Relaxed point defects in FeIr4 (I4/m)

Each is one defect in a periodic cell, named by the atoms that it adds and removes. Nearby atoms may have rearranged, and its site needn't be the most stable one. Unless it was free, the lattice is the bulk crystal's, which may come from another functional.

Ga in place of one Fe atom (Fe11GaIr48, net moment 3.5 μB), relaxed in r2SCAN:
60
Lattice="-6.0006 -6.0093 -3.8312 -9.0211 3.0248 1.9156 3.0003 3.0047 -9.5781" pbc="T T T"
Ir -3.621 -1.174 -11.48
Ir -5.384 -1.8 -9.573
Ir -7.805 -0.607 -9.572
Ir -1.791 -0.612 -9.574
Ir -10.2 0.643 -9.564
Ir -4.209 0.628 -9.576
Ir -6.628 1.821 -9.58
Ir -0.618 1.816 -9.574
Ir -4.792 -3.616 -7.66
Ir -7.207 -2.375 -7.66
Ir -9.627 -1.182 -7.659
Ir -3.616 -1.188 -7.662
Fe -12.015 0.022 -7.66
Fe -6.005 0.016 -7.66
Ir -8.397 1.211 -7.659
Ir -2.388 1.206 -7.658
Ir -4.807 2.401 -7.662
Ir -7.235 3.623 -7.662
Ir -1.206 3.633 -7.659
Ir -3.613 4.82 -7.661
Ir 1.183 2.385 -7.647
Ir -6.622 -4.179 -5.758
Fe -9.005 -2.992 -5.744
Fe -2.996 -3 -5.748
Ir -11.397 -1.789 -5.746
Ir -5.383 -1.798 -5.746
Ir -7.803 -0.605 -5.744
Ir -1.792 -0.612 -5.748
Ir -10.22 0.637 -5.743
Ir -4.21 0.63 -5.747
Ir -6.63 1.822 -5.745
Ir -0.617 1.814 -5.745
Fe -9.018 3.025 -5.743
Fe -3.008 3.017 -5.746
Ir -5.392 4.204 -5.733
Ir -8.4 -4.795 -3.831
Ir -10.807 -3.609 -3.832
Ir -4.778 -3.598 -3.828
Ir -13.195 -2.36 -3.844
Ir -7.206 -2.376 -3.828
Ir -9.625 -1.182 -3.832
Ir -3.616 -1.186 -3.832
Fe -6.008 0.01 -3.831
Fe 0.002 0.002 -3.83
Ir -8.397 1.213 -3.829
Ir -2.386 1.207 -3.833
Ir -4.806 2.4 -3.83
Ir -7.222 3.64 -3.831
Ga -15.017 -2.982 -1.914
Fe -9.006 -2.994 -1.916
Ir -11.394 -1.791 -1.916
Ir -5.385 -1.797 -1.911
Ir -7.804 -0.603 -1.914
Ir -1.811 -0.618 -1.926
Ir -10.222 0.636 -1.916
Ir -4.208 0.632 -1.919
Ir -6.63 1.825 -1.918
Fe -12.017 0.022 0
Fe -6.008 0.014 0.002
Ir -8.393 1.2 -0.011

Ga in place of one Ir atom (Fe12GaIr47, net moment 0.4 μB), relaxed in r2SCAN:
60
Lattice="-6.0006 -6.0093 -3.8312 -9.0211 3.0248 1.9156 3.0003 3.0047 -9.5781" pbc="T T T"
Ir -3.626 -1.193 -11.494
Fe -3 -3.004 -9.58
Ir -5.392 -1.803 -9.579
Ir -7.813 -0.596 -9.576
Ir -1.805 -0.618 -9.588
Ir -10.227 0.638 -9.574
Ir -4.214 0.629 -9.581
Ir -6.628 1.825 -9.574
Ir -0.62 1.816 -9.575
Fe -9.001 3.034 -9.548
Ir -4.802 -3.623 -7.654
Ir -7.207 -2.383 -7.669
Ir -9.63 -1.178 -7.664
Ir -3.618 -1.189 -7.664
Fe -6.008 0.002 -7.653
Ir -8.397 1.217 -7.661
Ir -2.391 1.203 -7.662
Ir -4.801 2.401 -7.656
Ir 1.203 2.387 -7.659
Ir -7.219 3.639 -7.656
Ir -1.214 3.634 -7.661
Ir -3.635 4.845 -7.663
Fe -6.037 6.012 -7.663
Fe -9.015 -2.986 -5.751
Ir -5.391 -1.801 -5.754
Ir -10.224 0.639 -5.753
Ir -0.619 1.81 -5.753
Fe -3.011 3.017 -5.752
Ir -6.622 -4.196 -5.746
Ir -11.401 -1.787 -5.748
Ir -7.803 -0.606 -5.748
Ir -1.791 -0.616 -5.748
Ir -4.2 0.618 -5.732
Ir -6.626 1.817 -5.745
Fe -9.02 3.023 -5.75
Ir -5.402 4.215 -5.744
Fe -11.993 0.026 -3.86
Ir -8.392 -4.805 -3.831
Ir -10.814 -3.608 -3.836
Ga -4.802 -3.596 -3.832
Ir -13.229 -2.371 -3.839
Ir -7.257 -2.383 -3.832
Ir -9.636 -1.176 -3.837
Ir -3.609 -1.217 -3.832
Fe -6.008 -0.001 -3.823
Ir -8.4 1.211 -3.83
Ir -2.39 1.21 -3.831
Ir -4.803 2.401 -3.831
Ir -7.223 3.638 -3.831
Fe -9.028 -2.987 -1.917
Ir -11.402 -1.795 -1.914
Ir -5.393 -1.804 -1.907
Ir -7.81 -0.608 -1.916
Ir -1.795 -0.618 -1.913
Ir -10.231 0.633 -1.916
Ir -4.209 0.615 -1.925
Ir -6.632 1.819 -1.917
Fe -9.017 3.025 -1.911
Fe -6.006 0.001 -0.007
Ir -8.401 1.207 0.001
